Relaxed surfaces of ZnMgO2 (Pna21)

Miller indices refer to the conventional cell with roughly a = 5.6 Å, b = 6.5 Å, c = 5.1 Å. A slab's termination, or an adsorbate's site, needn't be the most stable one. Unless it was free, the lattice is the bulk crystal's, which may come from another functional.

A (100) slab (8 Mg, 16 O and 8 Zn atoms), relaxed in r2SCAN+rVV10:
32
Lattice="5.1369 0 0 0 6.4799 0 0 0 23.7417" pbc="T T F"
O 4.538 2.42 7.235
O 4.526 5.683 7.202
Mg 2.657 5.653 7.317
Zn 2.721 2.422 7.551
Zn 5.102 4.069 8.028
O 1.955 0.774 8.12
Mg 5.132 0.797 8.065
O 1.959 4.065 8.135
O 4.541 0.818 9.977
O 4.517 4.049 9.996
Mg 2.554 4.07 10.029
Zn 2.572 0.802 10.053
O 1.953 2.443 10.927
Mg 5.117 2.435 10.909
Zn 5.111 5.67 10.909
O 1.96 5.669 10.96
Zn 2.542 2.43 12.833
O 4.529 2.43 12.782
Mg 2.549 5.675 12.833
O 4.522 5.683 12.814
O 1.948 0.809 13.746
Mg 5.122 0.83 13.712
Zn 0.004 4.042 13.689
O 1.972 4.058 13.765
O 4.528 0.825 15.606
O 4.523 4.014 15.622
Zn 2.534 0.829 15.714
Mg 2.563 4.037 15.677
Zn 0.153 5.662 16.191
Mg 0.089 2.413 16.425
O 1.958 2.443 16.54
O 1.97 5.66 16.507

A (110) slab (12 Mg, 24 O and 12 Zn atoms), relaxed in r2SCAN+rVV10 with the first 16 atoms held:
48
Lattice="5.1369 0 0 0 8.5856 0 0 0 26.3784" pbc="T T F"
Zn 0.001 4.014 11.418
O 1.983 4.021 11.411
Zn 2.569 2.18 11.78
O 4.552 2.173 11.787
Zn 0.001 7.083 12.482
O 1.983 7.075 12.488
Mg 2.568 5.236 12.826
O 4.54 5.24 12.848
Mg 0 1.582 13.561
O 1.972 1.561 13.554
Mg 2.568 8.307 13.888
O 4.54 8.328 13.895
O 1.972 4.649 14.601
Mg 0 4.653 14.623
Zn 2.569 2.806 14.967
O 4.552 2.814 14.961
O 1.945 0.325 7.165
Zn 0.114 0.153 7.393
O 4.504 7.041 7.569
Zn 2.665 7.286 7.729
O 1.957 3.412 8.266
Mg 2.559 1.613 8.471
Zn 0.132 3.302 8.491
O 4.521 1.539 8.572
Mg 5.134 6.431 9.288
O 1.955 6.451 9.328
Mg 2.559 4.613 9.613
O 4.514 4.622 9.656
O 1.977 0.971 10.313
Mg 5.134 0.939 10.381
Zn 2.565 7.723 10.727
O 4.552 7.686 10.702
O 1.982 7.715 15.665
Zn 5.129 7.691 15.673
Zn 2.576 5.877 16.019
O 4.556 5.85 16.07
O 1.967 2.209 16.734
Zn 5.116 2.231 16.765
Mg 2.563 0.388 17.063
O 4.53 0.365 17.082
O 1.96 5.25 17.842
Mg 5.121 5.232 17.908
Mg 2.65 3.463 18.008
O 4.53 3.41 18.156
Mg 0.068 8.26 18.763
O 1.951 8.411 18.813
Zn 2.69 6.697 18.912
O 4.522 6.553 19.183

A (010) slab (8 Mg, 16 O and 8 Zn atoms), relaxed in r2SCAN+rVV10:
32
Lattice="5.1369 0 0 0 5.6324 0 0 0 25.6818" pbc="T T F"
O 1.949 3.278 7.183
O 4.519 5.188 7.169
Mg 0.069 3.418 7.263
Zn 2.678 4.98 7.419
Mg 2.558 2.313 8.747
O 1.965 0.462 8.824
Zn 5.124 0.482 8.755
O 4.53 2.366 8.751
O 1.979 3.275 10.379
Zn 5.13 3.292 10.401
Mg 2.558 5.144 10.444
O 4.531 5.178 10.423
O 1.96 0.473 12.038
Mg 5.125 0.496 12.033
Zn 2.56 2.356 12.014
O 4.544 2.363 12.033
O 1.96 3.29 13.644
Mg 5.125 3.312 13.649
O 4.544 5.18 13.649
Zn 2.56 5.172 13.668
Mg 2.558 2.328 15.238
O 1.979 0.459 15.303
Zn 5.13 0.476 15.28
O 4.531 2.361 15.259
O 1.965 3.278 16.857
Zn 5.124 3.298 16.927
Mg 2.558 5.129 16.935
O 4.53 5.183 16.931
Zn 2.678 2.164 18.263
Mg 0.069 0.602 18.419
O 1.949 0.462 18.499
O 4.519 2.372 18.513

A (120) slab (16 Mg, 32 O and 16 Zn atoms), relaxed in r2SCAN+rVV10:
64
Lattice="5.1369 0 0 0 12.9955 0 0 0 23.7054" pbc="T T F"
O 1.977 1.638 7.204
O 1.977 4.882 7.224
O 1.957 8.127 7.216
O 1.955 11.391 7.198
Mg 0.091 8.144 7.376
Mg 0.08 11.411 7.36
Zn 0.162 1.644 7.509
Zn 0.168 4.888 7.52
Zn 2.54 0.009 8.036
Mg 2.573 3.259 8.028
Mg 2.559 6.51 8.035
Zn 2.526 9.759 8.025
O 4.53 0.021 8.146
O 4.518 6.523 8.115
O 4.53 9.778 8.082
O 4.522 3.264 8.167
O 1.946 0.01 9.992
Mg 5.119 0.024 10.047
O 1.957 3.277 9.951
Zn 0.002 6.524 10.037
O 1.969 6.522 9.953
O 1.959 9.753 9.982
Zn 5.132 9.767 10.001
Mg 5.128 3.28 10.066
Zn 2.542 1.649 10.88
O 4.527 1.65 10.931
Zn 2.546 4.904 10.89
O 4.532 4.905 10.945
Mg 2.547 8.133 10.886
O 4.52 8.15 10.936
Mg 2.542 11.372 10.877
O 4.513 11.389 10.923
O 1.959 1.653 12.774
Zn 5.11 1.653 12.826
O 1.945 4.909 12.783
Mg 5.111 4.926 12.828
O 1.951 8.148 12.77
Mg 5.116 8.165 12.819
O 1.964 11.393 12.76
Zn 5.114 11.394 12.815
Mg 2.56 0.022 13.64
Mg 2.551 3.279 13.659
O 4.514 3.292 13.713
Zn 2.563 6.531 13.705
O 4.527 6.545 13.723
Zn 2.571 9.774 13.669
O 4.525 0.025 13.754
O 4.537 9.776 13.752
O 1.954 0.038 15.538
O 1.961 3.282 15.56
O 1.962 6.52 15.624
O 1.949 9.775 15.591
Mg 0.005 0.044 15.678
Zn 5.108 3.293 15.669
Zn 5.094 6.539 15.681
Mg 5.128 9.788 15.671
Zn 2.731 1.659 16.196
Zn 2.736 11.41 16.185
Mg 2.649 4.887 16.346
Mg 2.659 8.154 16.329
O 4.545 1.664 16.501
O 4.524 4.906 16.507
O 4.525 8.171 16.489
O 4.545 11.416 16.482

A (210) slab (16 Mg, 32 O and 16 Zn atoms), relaxed in r2SCAN+rVV10 with the first 24 atoms held:
64
Lattice="5.1369 0 0 0 14.1309 0 0 0 24.2523" pbc="T T F"
O 4.54 13.95 10.411
Mg 2.568 13.953 10.389
Zn 0.001 1.687 10.616
O 1.983 1.677 10.62
Zn 2.569 5.41 11.055
O 4.552 5.401 11.059
Zn 0.001 7.268 11.261
O 1.983 7.277 11.256
Zn 2.569 10.991 11.7
O 4.552 11.001 11.696
Mg 0 12.856 11.927
O 1.972 12.859 11.905
Mg 2.568 2.431 12.326
O 4.54 2.449 12.338
Mg 0 4.304 12.573
O 1.972 4.286 12.56
Mg 2.568 8.01 12.972
O 4.54 8.007 12.994
Zn 0.001 9.874 13.198
O 1.983 9.865 13.202
Zn 2.569 13.598 13.638
O 4.552 13.589 13.642
Zn 0.001 1.325 13.844
O 1.983 1.334 13.839
O 4.529 0.251 7.165
Mg 2.649 0.316 7.283
O 1.966 2.081 7.385
Mg 0.083 1.964 7.53
O 4.52 5.724 7.837
Mg 2.635 5.841 7.922
O 1.95 7.594 8.061
Zn 0.108 7.401 8.263
O 4.534 11.363 8.513
O 1.969 13.231 8.632
Zn 5.102 13.192 8.574
Zn 2.698 11.469 8.746
Zn 2.557 2.802 9.085
O 4.542 2.815 9.117
O 1.964 4.667 9.314
Mg 5.132 4.652 9.333
Mg 2.561 8.376 9.706
O 4.524 8.4 9.759
O 1.955 10.222 9.982
Mg 5.134 10.252 9.953
Zn 2.551 5.044 14.321
O 4.526 5.048 14.267
O 1.954 6.914 14.482
Mg 5.13 6.88 14.531
Mg 2.557 10.628 14.945
O 4.518 10.626 14.923
O 1.944 12.462 15.121
Mg 5.121 12.468 15.186
Zn 0.121 3.82 15.52
Mg 2.545 2.113 15.624
O 4.517 2.062 15.631
O 1.955 3.935 15.755
Zn 2.668 7.838 16.036
O 4.508 7.616 16.204
Zn 0.096 9.339 16.187
O 1.936 9.518 16.403
Zn 2.667 13.434 16.633
O 4.505 13.233 16.832
Mg 0.059 0.843 16.998
O 1.934 0.963 17.055

A (320) slab (28 Mg, 56 O and 28 Zn atoms), relaxed in r2SCAN+rVV10 with the first 64 atoms held:
112
Lattice="5.1369 0 0 0 22.4677 0 0 0 25.7208" pbc="T T F"
Zn 2.569 0.498 10.428
O 4.552 0.489 10.433
Zn 0.001 2.367 10.419
O 1.983 2.376 10.414
Zn 2.569 6.116 10.427
O 4.552 6.125 10.422
Mg 0 7.995 10.438
O 1.972 7.995 10.416
Mg 2.568 11.722 10.408
O 4.54 11.741 10.419
Mg 0 13.611 10.439
O 1.972 13.592 10.428
Mg 2.568 17.338 10.409
O 4.54 17.338 10.431
Zn 0.001 19.216 10.42
O 1.983 19.208 10.425
Mg 2.568 3.301 12.033
Zn 0.001 5.179 12.044
O 1.983 5.17 12.049
Zn 0.001 10.798 12.043
O 1.983 10.806 12.038
O 4.552 14.556 12.047
O 1.972 16.426 12.041
Mg 2.568 20.153 12.033
O 4.54 20.172 12.043
O 4.54 3.301 12.055
Zn 2.569 8.929 12.052
O 4.552 8.92 12.058
Zn 2.569 14.547 12.052
Mg 0 16.425 12.063
Mg 0 22.041 12.063
O 1.972 22.022 12.052
Zn 2.569 0.51 13.676
O 4.552 0.519 13.671
Mg 0 2.388 13.687
O 1.972 2.389 13.665
Mg 2.568 6.115 13.657
O 4.54 6.135 13.668
Mg 0 8.004 13.687
O 1.972 7.985 13.677
Mg 2.568 11.732 13.658
O 4.54 11.731 13.68
Zn 0.001 13.61 13.669
O 1.983 13.601 13.674
Zn 2.569 17.359 13.677
O 4.552 17.351 13.682
Zn 0.001 19.228 13.668
O 1.983 19.237 13.663
Zn 2.569 3.322 15.301
O 4.552 3.313 15.307
Zn 0.001 5.191 15.292
O 1.983 5.2 15.287
Zn 2.569 8.94 15.301
O 4.552 8.949 15.296
Mg 0 10.819 15.312
O 1.972 10.819 15.289
Mg 2.568 14.546 15.282
O 4.54 14.565 15.292
Mg 0 16.435 15.312
O 1.972 16.415 15.301
Mg 2.568 20.162 15.282
O 4.54 20.162 15.304
Zn 0.001 22.04 15.293
O 1.983 22.032 15.298
O 4.511 0.474 7.199
Mg 2.636 0.601 7.239
O 1.943 2.348 7.204
O 4.507 6.081 7.213
O 1.949 7.991 7.183
Zn 0.104 2.174 7.422
Zn 2.668 6.287 7.413
Zn 0.117 7.779 7.367
Mg 2.557 3.3 8.748
Mg 2.562 8.989 8.723
O 1.961 22.019 8.741
O 4.514 3.313 8.81
O 1.951 5.156 8.812
Mg 5.129 5.153 8.79
O 4.526 8.921 8.782
O 4.527 14.522 8.843
O 1.958 16.425 8.819
Mg 5.125 21.97 8.755
O 1.975 10.797 8.853
O 4.548 20.144 8.851
Zn 0.147 10.667 9.027
Zn 2.683 14.714 9.014
Zn 0.115 16.239 8.997
Zn 2.713 20.285 9.044
Zn 0.145 13.476 16.666
Zn 2.693 17.569 16.679
Mg 2.666 0.562 16.775
Mg 0.077 19.157 16.823
O 4.546 0.491 16.881
O 4.535 6.139 16.928
Mg 2.568 6.156 16.907
O 1.975 8.001 16.924
O 1.982 13.614 16.856
O 4.537 17.396 16.871
O 1.962 19.282 16.899
O 1.965 2.348 16.954
Mg 5.125 2.326 16.99
Zn 5.129 8.018 16.952
O 4.544 11.741 16.974
Zn 2.541 11.79 17.022
Zn 2.697 3.562 18.284
Mg 0.077 5.12 18.431
Mg 2.656 9.03 18.4
O 4.53 3.366 18.506
O 1.958 5.262 18.515
Mg 0.087 10.693 18.455
O 4.538 8.928 18.557
O 1.967 10.775 18.562

A (110) slab (24 Mg, 48 O and 24 Zn atoms), relaxed in r2SCAN+rVV10:
96
Lattice="5.1369 0 0 0 17.1713 0 0 0 27.449" pbc="T T F"
O 1.953 0.302 7.153
Zn 0.126 0.122 7.4
O 4.507 15.603 7.579
Zn 2.668 15.855 7.74
O 1.961 3.39 8.265
O 1.939 11.893 8.281
Mg 2.564 1.594 8.459
Zn 0.146 3.269 8.53
Zn 0.099 11.758 8.536
O 4.524 1.514 8.569
O 4.508 10.031 8.632
Mg 2.622 10.176 8.668
O 1.957 6.488 9.32
O 1.953 14.999 9.322
Mg 5.128 14.965 9.294
Mg 0.079 6.438 9.469
O 4.52 4.648 9.623
Mg 2.553 4.67 9.554
Mg 2.552 13.153 9.594
O 4.514 13.158 9.666
O 1.971 0.934 10.289
Mg 5.13 0.896 10.37
O 1.951 9.513 10.365
Mg 5.12 9.49 10.39
Zn 2.545 7.66 10.715
O 4.547 16.235 10.705
Zn 2.559 16.274 10.727
O 4.529 7.672 10.756
Zn 0.004 3.998 11.437
O 1.977 4.025 11.371
O 1.972 12.611 11.413
Zn 5.129 12.585 11.464
Zn 2.549 2.176 11.718
O 4.546 2.151 11.752
O 4.539 10.74 11.788
Zn 2.557 10.766 11.768
O 1.969 7.067 12.517
Zn 5.134 7.071 12.532
O 1.975 15.673 12.502
Zn 5.127 15.666 12.501
Mg 2.557 5.227 12.802
O 4.53 5.218 12.845
Mg 2.558 13.829 12.819
O 4.529 13.828 12.867
O 1.968 1.566 13.523
Mg 5.128 1.573 13.544
O 1.957 10.146 13.54
Mg 5.126 10.161 13.561
Mg 2.558 8.313 13.888
O 4.525 8.329 13.909
Mg 2.559 16.902 13.905
O 4.536 16.909 13.926
O 1.96 4.647 14.582
Mg 5.127 4.646 14.63
Mg 5.125 13.248 14.647
O 1.961 13.257 14.604
Zn 2.558 2.809 14.948
O 4.543 2.802 14.947
Zn 2.566 11.404 14.917
O 4.538 11.408 14.932
O 1.971 7.735 15.661
Zn 5.126 7.709 15.681
O 1.978 16.324 15.697
Zn 5.118 16.299 15.731
Zn 2.561 5.89 15.985
O 4.541 5.864 16.036
Zn 2.573 14.477 16.012
O 4.546 14.45 16.078
O 1.979 2.24 16.744
Zn 5.128 2.2 16.722
O 1.961 10.803 16.693
Zn 5.113 10.815 16.734
Mg 2.562 0.408 17.079
Mg 2.551 8.985 17.059
O 4.519 8.962 17.084
O 4.539 0.37 17.16
O 1.946 5.317 17.783
O 1.952 13.827 17.826
Mg 5.121 5.322 17.855
Mg 5.122 13.805 17.895
Mg 2.647 12.037 17.98
O 4.522 3.476 18.127
O 4.525 11.986 18.129
Mg 2.56 3.51 18.155
Mg 0.054 8.299 18.781
O 1.94 8.444 18.817
Zn 2.668 6.717 18.913
Zn 2.714 15.206 18.919
O 1.956 16.96 18.88
Mg 5.133 16.88 18.99
O 4.507 6.582 19.168
O 4.53 15.085 19.184
Zn 0.1 2.62 19.709
O 1.938 2.872 19.87
Zn 2.695 1.181 20.049
O 4.522 1.001 20.296

A (210) slab (32 Mg, 64 O and 32 Zn atoms), relaxed in r2SCAN+rVV10:
128
Lattice="5.1369 0 0 0 28.2617 0 0 0 24.8983" pbc="T T F"
O 4.52 0.26 7.143
Mg 2.64 0.326 7.267
O 1.954 2.087 7.398
Mg 0.071 1.968 7.538
O 4.509 5.722 7.789
O 4.516 19.913 7.83
Mg 2.625 5.852 7.881
Mg 2.64 20.037 7.908
O 1.937 7.603 8.028
O 1.945 21.775 8.099
Zn 0.098 7.395 8.232
Zn 0.106 21.564 8.304
O 4.506 11.364 8.492
O 4.525 25.5 8.508
Zn 5.097 27.326 8.539
O 1.961 27.384 8.628
Zn 2.668 11.553 8.728
O 1.94 13.274 8.713
Zn 2.695 25.626 8.777
Zn 0.102 13.036 8.893
Zn 2.546 2.82 9.091
O 4.531 2.815 9.131
O 4.522 16.915 9.175
Mg 5.123 18.735 9.242
O 1.951 4.686 9.281
Mg 5.12 4.66 9.288
O 1.956 18.809 9.262
Zn 2.692 17.055 9.442
Mg 2.552 8.405 9.661
O 4.515 8.388 9.733
Mg 2.563 22.541 9.745
O 4.523 22.542 9.813
Mg 5.128 10.227 9.928
Mg 0.001 24.392 9.944
O 1.955 10.246 9.973
O 1.954 24.383 10.015
Mg 2.563 14.005 10.386
Mg 2.551 28.137 10.378
O 4.524 28.093 10.372
O 4.522 13.945 10.455
O 1.966 1.713 10.642
Zn 5.118 1.679 10.638
Zn 5.119 15.814 10.617
O 1.956 15.829 10.694
Zn 2.55 5.442 11.017
O 4.535 5.422 11.001
O 4.55 19.513 11.01
Zn 2.568 19.573 11.048
O 1.972 7.315 11.216
Zn 5.129 7.28 11.262
O 1.977 21.423 11.279
Zn 5.128 21.374 11.298
Zn 2.563 10.993 11.719
O 4.549 10.98 11.671
O 4.545 25.131 11.679
Zn 2.569 25.135 11.756
O 1.966 12.868 11.904
O 1.962 27.008 11.872
Mg 5.121 26.993 11.881
Mg 5.127 12.836 11.966
O 4.53 2.447 12.369
Mg 2.551 2.455 12.358
O 4.524 16.549 12.385
Mg 2.557 16.551 12.414
O 1.955 4.316 12.513
Mg 5.125 4.315 12.485
O 1.962 18.419 12.529
Mg 5.119 18.411 12.54
Mg 2.559 8.03 12.932
O 4.534 7.997 12.994
Mg 2.552 22.135 13.017
O 4.53 22.119 13.027
Zn 0.001 23.993 13.142
O 1.981 9.886 13.227
Zn 5.132 9.872 13.18
O 1.976 23.997 13.219
Zn 2.56 13.586 13.636
O 4.546 27.705 13.62
Zn 2.56 27.754 13.601
O 4.541 13.55 13.683
Zn 5.136 1.293 13.85
O 1.981 1.353 13.888
O 1.966 15.444 13.897
Zn 5.118 15.423 13.882
O 4.525 5.037 14.204
Zn 2.55 5.052 14.281
Zn 2.55 19.187 14.261
O 4.534 19.152 14.256
O 1.953 6.921 14.444
Mg 5.131 6.861 14.512
O 1.955 21.035 14.526
Mg 5.12 20.99 14.52
O 4.523 10.62 14.925
O 4.523 24.745 14.883
Mg 2.559 10.639 14.97
Mg 2.569 24.736 14.954
O 1.955 26.586 15.086
O 1.947 12.478 15.165
Mg 5.12 12.461 15.237
Mg 5.131 26.587 15.153
Zn 0.124 3.811 15.456
O 4.525 2.057 15.636
Mg 2.551 16.206 15.61
O 4.519 16.18 15.617
Mg 2.554 2.131 15.657
O 1.954 3.951 15.723
Zn 5.115 18.046 15.807
O 1.963 18.051 15.767
Zn 2.67 7.83 16.005
Zn 0.126 23.502 16.122
O 4.508 7.592 16.186
Zn 0.1 9.313 16.17
O 4.529 21.744 16.271
O 1.938 9.502 16.406
Zn 2.529 21.802 16.359
O 1.957 23.628 16.39
Zn 2.674 27.564 16.594
Zn 2.666 13.471 16.667
O 4.514 27.352 16.799
O 4.506 13.263 16.87
Mg 0.072 0.829 16.99
Mg 0.056 15.013 17.017
O 1.947 0.953 17.069
O 1.94 15.144 17.109
Mg 2.64 18.897 17.36
O 4.522 18.778 17.5
Mg 0.072 20.54 17.632
O 1.951 20.605 17.756
